Relaxed surfaces of BaPdSb2 (Cmcm)

Miller indices refer to the conventional cell with roughly a = 4.9 Å, b = 18.5 Å, c = 5.0 Å. A slab's termination, or an adsorbate's site, needn't be the most stable one. Unless it was free, the lattice is the bulk crystal's, which may come from another functional.

A (131) slab with H added as an adsorbate (6 Ba, 1 H, 6 Pd and 12 Sb atoms), relaxed in RPBE with the first 13 atoms held:
25
Lattice="7.099 0 0 -1.8077 10.8743 0 0 0 23.9027" pbc="T T F"
Sb 0.768 5.428 7.236
Pd 2.613 0.765 7.459
Ba 6.28 2.059 7.566
Sb 2.781 3.4 7.624
Sb -0.955 9.635 7.635
Sb 2.649 9.7 7.614
Ba 4.353 6.553 7.807
Pd 0.874 7.799 8.603
Pd 4.392 9.945 9.814
Sb 4.315 3.742 10.239
Ba 2.696 0.422 10.597
Sb -0.939 8.049 10.675
Sb 2.615 8.039 10.728
Ba 0.806 4.808 10.827
Sb 6.344 1.5 11.173
Pd 4.384 6.141 11.602
Pd 0.806 8.308 12.78
H 3.979 0.51 13.205
Ba 4.421 9.54 13.499
Sb 0.68 1.829 13.816
Ba 4.325 3.231 13.83
Sb -0.954 6.407 13.801
Sb 2.653 6.493 13.787
Pd 0.902 4.469 13.966
Sb 0.956 10.624 14.318

A (131) slab with H added as an adsorbate (6 Ba, 1 H, 6 Pd and 12 Sb atoms), relaxed in RPBE with the first 13 atoms held:
25
Lattice="7.099 0 0 -1.8077 10.8743 0 0 0 23.9027" pbc="T T F"
Sb 0.768 5.428 7.236
Pd 2.613 0.765 7.459
Ba 6.28 2.059 7.566
Sb 2.781 3.4 7.624
Sb -0.955 9.635 7.635
Sb 2.649 9.7 7.614
Ba 4.353 6.553 7.807
Pd 0.874 7.799 8.603
Pd 4.392 9.945 9.814
Sb 4.315 3.742 10.239
Ba 2.696 0.422 10.597
Sb -0.939 8.049 10.675
Sb 2.615 8.039 10.728
Ba 0.816 4.788 10.813
Sb 6.248 1.482 11.133
Pd 4.386 6.142 11.618
Pd 0.777 8.372 12.78
Ba 4.443 9.516 13.584
Sb -0.799 6.302 13.728
Sb 0.638 1.824 13.796
Sb 2.592 6.565 13.769
Ba 4.349 3.173 13.874
Pd 1.095 4.405 14.231
Sb 0.887 10.721 14.161
H 2.224 3.784 15.252

A (131) slab with H added as an adsorbate (6 Ba, 1 H, 6 Pd and 12 Sb atoms), relaxed in RPBE with the first 13 atoms held:
25
Lattice="7.099 0 0 -1.8077 10.8743 0 0 0 23.9027" pbc="T T F"
Sb 0.768 5.428 7.236
Pd 2.613 0.765 7.459
Ba 6.28 2.059 7.566
Sb 2.781 3.4 7.624
Sb -0.955 9.635 7.635
Sb 2.649 9.7 7.614
Ba 4.353 6.553 7.807
Pd 0.874 7.799 8.603
Pd 4.392 9.945 9.814
Sb 4.315 3.742 10.239
Ba 2.696 0.422 10.597
Sb -0.939 8.049 10.675
Sb 2.615 8.039 10.728
Ba 0.802 4.792 10.821
Sb 6.309 1.465 11.224
Pd 4.392 6.139 11.612
Pd 0.813 8.282 12.759
Ba 4.49 9.519 13.569
Sb 0.701 1.845 13.795
Sb -0.934 6.39 13.818
Sb 2.661 6.504 13.802
Ba 4.344 3.232 13.856
Pd 0.939 4.472 13.948
Sb 1.01 10.61 14.25
H 0.309 10.211 15.784

A (131) slab with S added as an adsorbate (6 Ba, 6 Pd, 1 S and 12 Sb atoms), relaxed in RPBE with the first 13 atoms held:
25
Lattice="7.099 0 0 -1.8077 10.8743 0 0 0 23.9027" pbc="T T F"
Sb 0.768 5.428 7.236
Pd 2.613 0.765 7.459
Ba 6.28 2.059 7.566
Sb 2.781 3.4 7.624
Sb -0.955 9.635 7.635
Sb 2.649 9.7 7.614
Ba 4.353 6.553 7.807
Pd 0.874 7.799 8.603
Pd 4.392 9.945 9.814
Sb 4.315 3.742 10.239
Ba 2.696 0.422 10.597
Sb -0.939 8.049 10.675
Sb 2.615 8.039 10.728
Ba 0.801 4.785 10.796
Sb 6.246 1.441 11.198
Pd 4.369 6.139 11.591
Pd 0.827 8.269 12.772
Sb 0.82 1.881 13.58
Ba 4.299 9.573 13.721
Sb -0.976 6.412 13.777
Sb 2.67 6.451 13.796
Pd 0.893 4.492 13.937
Ba 4.37 3.106 13.993
Sb 0.672 10.443 14.383
S 4.402 0.46 15.607

A (131) slab with S added as an adsorbate (6 Ba, 6 Pd, 1 S and 12 Sb atoms), relaxed in RPBE with the first 13 atoms held:
25
Lattice="7.099 0 0 -1.8077 10.8743 0 0 0 23.9027" pbc="T T F"
Sb 0.768 5.428 7.236
Pd 2.613 0.765 7.459
Ba 6.28 2.059 7.566
Sb 2.781 3.4 7.624
Sb -0.955 9.635 7.635
Sb 2.649 9.7 7.614
Ba 4.353 6.553 7.807
Pd 0.874 7.799 8.603
Pd 4.392 9.945 9.814
Sb 4.315 3.742 10.239
Ba 2.696 0.422 10.597
Sb -0.939 8.049 10.675
Sb 2.615 8.039 10.728
Ba 0.784 4.809 10.821
Sb 6.263 1.486 11.162
Pd 4.378 6.146 11.566
Pd 0.783 8.281 12.752
Sb -1.033 6.456 13.771
Sb 2.676 6.522 13.771
Ba 4.33 9.655 13.753
Sb 0.755 1.945 13.86
Ba 4.359 3.181 13.997
Pd 0.871 4.574 13.959
Sb 0.812 10.659 14.125
S 6.198 1.296 15.553

A (131) slab (6 Ba, 6 Pd and 12 Sb atoms), relaxed in RPBE with the first 13 atoms held:
24
Lattice="7.099 0 0 -1.8077 10.8743 0 0 0 23.9027" pbc="T T F"
Sb 0.768 5.428 7.236
Pd 2.613 0.765 7.459
Ba 6.28 2.059 7.566
Sb 2.781 3.4 7.624
Sb -0.955 9.635 7.635
Sb 2.649 9.7 7.614
Ba 4.353 6.553 7.807
Pd 0.874 7.799 8.603
Pd 4.392 9.945 9.814
Sb 4.315 3.742 10.239
Ba 2.696 0.422 10.597
Sb -0.939 8.049 10.675
Sb 2.615 8.039 10.728
Ba 0.79 4.787 10.81
Sb 6.275 1.479 11.176
Pd 4.386 6.139 11.588
Pd 0.799 8.283 12.793
Ba 4.43 9.532 13.595
Sb 0.716 1.807 13.786
Ba 4.31 3.147 13.838
Sb -0.973 6.38 13.791
Sb 2.641 6.453 13.768
Pd 0.883 4.447 13.954
Sb 0.926 10.656 14.164
